Relaxed surfaces of Zr4Co2N (Fd-3m)

Miller indices refer to the conventional cell with roughly a = 12.2 Å. A slab's termination, or an adsorbate's site, needn't be the most stable one. Unless it was free, the lattice is the bulk crystal's, which may come from another functional.

A (110) slab (16 Co, 8 N and 32 Zr atoms), relaxed in RPBE with the first 28 atoms held:
56
Lattice="8.6563 0 0 0 12.2419 0 0 0 22.1115" pbc="T T F"
Co 2.164 5.683 9.045
Co 6.492 6.559 9.045
Zr 4.893 1.53 9.099
Zr 8.091 1.53 9.099
Zr 0.565 10.712 9.099
Zr 3.763 10.712 9.099
Zr 2.164 3.06 9.664
N 6.492 3.06 9.664
N 2.164 9.181 9.664
Zr 6.492 9.181 9.664
Zr 4.893 4.591 10.229
Zr 8.091 4.591 10.229
Zr 0.565 7.651 10.229
Zr 3.763 7.651 10.229
Co 2.164 0.438 10.283
Co 6.492 11.804 10.283
Zr 0 0 11.828
Zr 4.328 0 11.828
Zr 6.492 2.329 11.828
Co 0.619 2.623 11.828
Co 3.709 2.623 11.828
Zr 2.164 5.39 11.828
N 0 6.121 11.828
N 4.328 6.121 11.828
Zr 6.492 6.852 11.828
Co 4.947 9.619 11.828
Co 8.037 9.619 11.828
Zr 2.164 9.912 11.828
Zr 0 6.121 7.543
Zr 4.328 6.121 7.543
Zr 2.164 0.67 7.587
Zr 6.492 3.691 7.599
Zr 2.164 8.551 7.599
Zr 6.492 11.572 7.587
N 0 0 7.655
N 4.328 0 7.655
Co 0.508 3.644 7.829
Co 3.82 3.644 7.829
Co 4.837 8.598 7.829
Co 8.148 8.598 7.829
Zr 4.898 4.623 13.457
Zr 8.086 4.623 13.457
Zr 0.57 7.618 13.457
Zr 3.758 7.618 13.457
Co 2.164 0.158 13.572
Co 6.492 12.084 13.572
Zr 2.164 2.821 13.748
Zr 6.492 9.421 13.748
N 6.492 3.114 14.087
N 2.164 9.128 14.087
Co 2.164 5.432 14.313
Co 6.492 6.81 14.313
Zr 4.952 1.574 14.452
Zr 8.032 1.574 14.452
Zr 0.624 10.668 14.452
Zr 3.704 10.668 14.452

A (110) slab (16 Co, 8 N and 32 Zr atoms), relaxed in RPBE with the first 28 atoms held:
56
Lattice="8.6563 0 0 0 12.2419 0 0 0 22.1115" pbc="T T F"
Zr 4.952 1.574 6.409
Zr 8.032 1.574 6.409
Zr 0.624 10.668 6.409
Zr 3.704 10.668 6.409
Co 2.164 5.432 6.548
Co 6.492 6.81 6.548
N 6.492 3.114 6.774
N 2.164 9.128 6.774
Zr 2.164 2.821 7.114
Zr 6.492 9.421 7.114
Co 2.164 0.158 7.29
Co 6.492 12.084 7.29
Zr 4.898 4.623 7.404
Zr 8.086 4.623 7.404
Zr 0.57 7.618 7.404
Zr 3.758 7.618 7.404
Zr 0 0 9.033
Zr 4.328 0 9.033
Zr 6.492 2.329 9.033
Co 0.619 2.623 9.033
Co 3.709 2.623 9.033
Zr 2.164 5.39 9.033
N 0 6.121 9.033
N 4.328 6.121 9.033
Zr 6.492 6.852 9.033
Co 4.947 9.619 9.033
Co 8.037 9.619 9.033
Zr 2.164 9.912 9.033
Zr 4.874 4.593 10.65
Zr 8.11 4.593 10.65
Zr 0.546 7.649 10.65
Zr 3.782 7.649 10.65
Co 2.164 0.367 10.753
Co 6.492 11.875 10.753
Zr 2.164 2.983 11.087
Zr 6.492 9.259 11.087
N 6.492 3.079 11.184
N 2.164 9.163 11.184
Zr 4.869 1.537 11.809
Zr 8.115 1.537 11.809
Zr 0.541 10.704 11.809
Zr 3.787 10.704 11.809
Co 2.164 5.71 11.888
Co 6.492 6.532 11.888
Co 0.606 3.686 12.985
Co 3.723 3.686 12.985
Co 4.934 8.556 12.985
Co 8.051 8.556 12.985
Zr 6.492 3.725 13.236
Zr 2.164 8.517 13.236
N 0 0 13.27
N 4.328 0 13.27
Zr 2.164 0.667 13.325
Zr 6.492 11.575 13.325
Zr 0 6.121 13.368
Zr 4.328 6.121 13.368

A (110) slab with O added as an adsorbate (16 Co, 8 N, 1 O and 32 Zr atoms), relaxed in RPBE with the first 28 atoms held:
57
Lattice="8.6563 0 0 0 12.2419 0 0 0 22.1115" pbc="T T F"
Zr 2.164 0.67 6.337
Zr 6.492 3.691 6.349
Zr 0 6.121 6.293
Zr 4.328 6.121 6.293
Zr 2.164 8.551 6.349
Zr 6.492 11.572 6.337
N 0 0 6.405
N 4.328 0 6.405
Co 0.508 3.644 6.579
Co 3.82 3.644 6.579
Co 4.837 8.598 6.579
Co 8.148 8.598 6.579
Zr 4.893 1.53 7.849
Zr 8.091 1.53 7.849
Co 2.164 5.683 7.795
Co 6.492 6.559 7.795
Zr 0.565 10.712 7.849
Zr 3.763 10.712 7.849
Zr 2.164 3.06 8.414
N 6.492 3.06 8.414
N 2.164 9.181 8.414
Zr 6.492 9.181 8.414
Co 2.164 0.438 9.033
Zr 4.893 4.591 8.979
Zr 8.091 4.591 8.979
Zr 0.565 7.651 8.979
Zr 3.763 7.651 8.979
Co 6.492 11.804 9.033
Co 0.48 2.665 10.512
Co 3.802 2.692 10.508
Co 4.753 9.611 10.506
Co 8.233 9.595 10.504
Zr 0.011 0.009 10.649
Zr 6.48 2.356 10.57
Zr 2.168 5.37 10.611
N 4.322 6.103 10.607
N 8.648 6.128 10.573
Zr 6.49 6.856 10.618
Zr 2.173 9.904 10.552
Zr 4.332 0.038 10.692
Zr 8.11 4.625 12.184
Zr 0.589 7.611 12.215
Zr 3.793 7.633 12.195
Zr 4.873 4.591 12.314
Zr 6.492 9.546 12.276
Co 6.553 12.156 12.321
Co 2.151 0.113 12.369
Zr 2.194 2.791 12.47
N 6.558 3.133 12.834
N 2.174 9.116 12.859
Co 1.891 5.505 13.081
Co 6.356 6.997 13.058
Zr 8.075 1.595 13.234
Zr 0.637 10.638 13.241
Zr 3.709 10.646 13.249
Zr 5.007 1.667 13.356
O 3.807 3.344 13.72

A (110) slab with O added as an adsorbate (16 Co, 8 N, 1 O and 32 Zr atoms), relaxed in RPBE with the first 28 atoms held:
57
Lattice="8.6563 0 0 0 12.2419 0 0 0 22.1115" pbc="T T F"
Zr 4.952 1.574 6.409
Zr 8.032 1.574 6.409
Zr 0.624 10.668 6.409
Zr 3.704 10.668 6.409
Co 2.164 5.432 6.548
Co 6.492 6.81 6.548
N 6.492 3.114 6.774
N 2.164 9.128 6.774
Zr 2.164 2.821 7.114
Zr 6.492 9.421 7.114
Co 2.164 0.158 7.29
Co 6.492 12.084 7.29
Zr 4.898 4.623 7.404
Zr 8.086 4.623 7.404
Zr 0.57 7.618 7.404
Zr 3.758 7.618 7.404
Zr 0 0 9.033
Zr 4.328 0 9.033
Zr 6.492 2.329 9.033
Co 0.619 2.623 9.033
Co 3.709 2.623 9.033
Zr 2.164 5.39 9.033
N 0 6.121 9.033
N 4.328 6.121 9.033
Zr 6.492 6.852 9.033
Co 4.947 9.619 9.033
Co 8.037 9.619 9.033
Zr 2.164 9.912 9.033
Zr 0.513 7.662 10.631
Zr 3.815 7.662 10.631
Co 2.164 0.291 10.717
Zr 4.866 4.6 10.689
Zr 8.118 4.6 10.689
Co 6.492 11.988 10.784
Zr 2.164 2.916 11.035
Zr 6.492 9.403 11.007
N 6.492 3.114 11.192
N 2.164 9.142 11.201
Zr 4.863 1.539 11.844
Zr 8.122 1.539 11.844
Co 6.492 6.661 11.793
Zr 0.548 10.685 11.858
Zr 3.78 10.685 11.858
Co 2.164 5.84 12.066
Co 0.771 3.863 12.892
Co 3.557 3.863 12.892
Co 5.122 8.53 12.952
Co 7.862 8.53 12.952
Zr 2.164 8.28 13.159
Zr 2.164 0.685 13.333
Zr 6.492 3.671 13.287
N 0.094 12.21 13.292
N 4.234 12.21 13.292
Zr 6.492 11.697 13.381
O 6.492 1.622 13.494
Zr 4.616 6.215 13.467
Zr 8.369 6.215 13.467

A (110) slab (16 Co, 8 N and 32 Zr atoms), relaxed in RPBE with the first 28 atoms held:
56
Lattice="8.6563 0 0 0 12.2419 0 0 0 22.1115" pbc="T T F"
Zr 2.164 0.67 6.337
Zr 6.492 3.691 6.349
Zr 0 6.121 6.293
Zr 4.328 6.121 6.293
Zr 2.164 8.551 6.349
Zr 6.492 11.572 6.337
N 0 0 6.405
N 4.328 0 6.405
Co 0.508 3.644 6.579
Co 3.82 3.644 6.579
Co 4.837 8.598 6.579
Co 8.148 8.598 6.579
Zr 4.893 1.53 7.849
Zr 8.091 1.53 7.849
Co 2.164 5.683 7.795
Co 6.492 6.559 7.795
Zr 0.565 10.712 7.849
Zr 3.763 10.712 7.849
Zr 2.164 3.06 8.414
N 6.492 3.06 8.414
N 2.164 9.181 8.414
Zr 6.492 9.181 8.414
Co 2.164 0.438 9.033
Zr 4.893 4.591 8.979
Zr 8.091 4.591 8.979
Zr 0.565 7.651 8.979
Zr 3.763 7.651 8.979
Co 6.492 11.804 9.033
Co 0.414 2.661 10.514
Co 3.914 2.663 10.515
Co 4.742 9.579 10.515
Co 8.243 9.577 10.515
Zr 6.493 2.344 10.56
Zr 2.164 5.378 10.616
N 4.327 6.121 10.589
N 8.655 6.122 10.589
Zr 6.492 6.864 10.617
Zr 2.164 9.898 10.56
Zr 0 -0.001 10.682
Zr 4.327 0.001 10.682
Zr 4.885 4.62 12.202
Zr 8.1 4.619 12.201
Zr 0.557 7.623 12.203
Zr 3.772 7.623 12.202
Zr 2.164 2.687 12.276
Zr 6.492 9.558 12.275
Co 2.165 0.051 12.398
Co 6.493 12.192 12.395
N 6.492 3.166 12.877
N 2.164 9.077 12.878
Co 2.161 5.233 13.056
Co 6.484 7.012 13.058
Zr 4.952 1.627 13.268
Zr 8.032 1.628 13.269
Zr 0.624 10.615 13.268
Zr 3.703 10.614 13.269
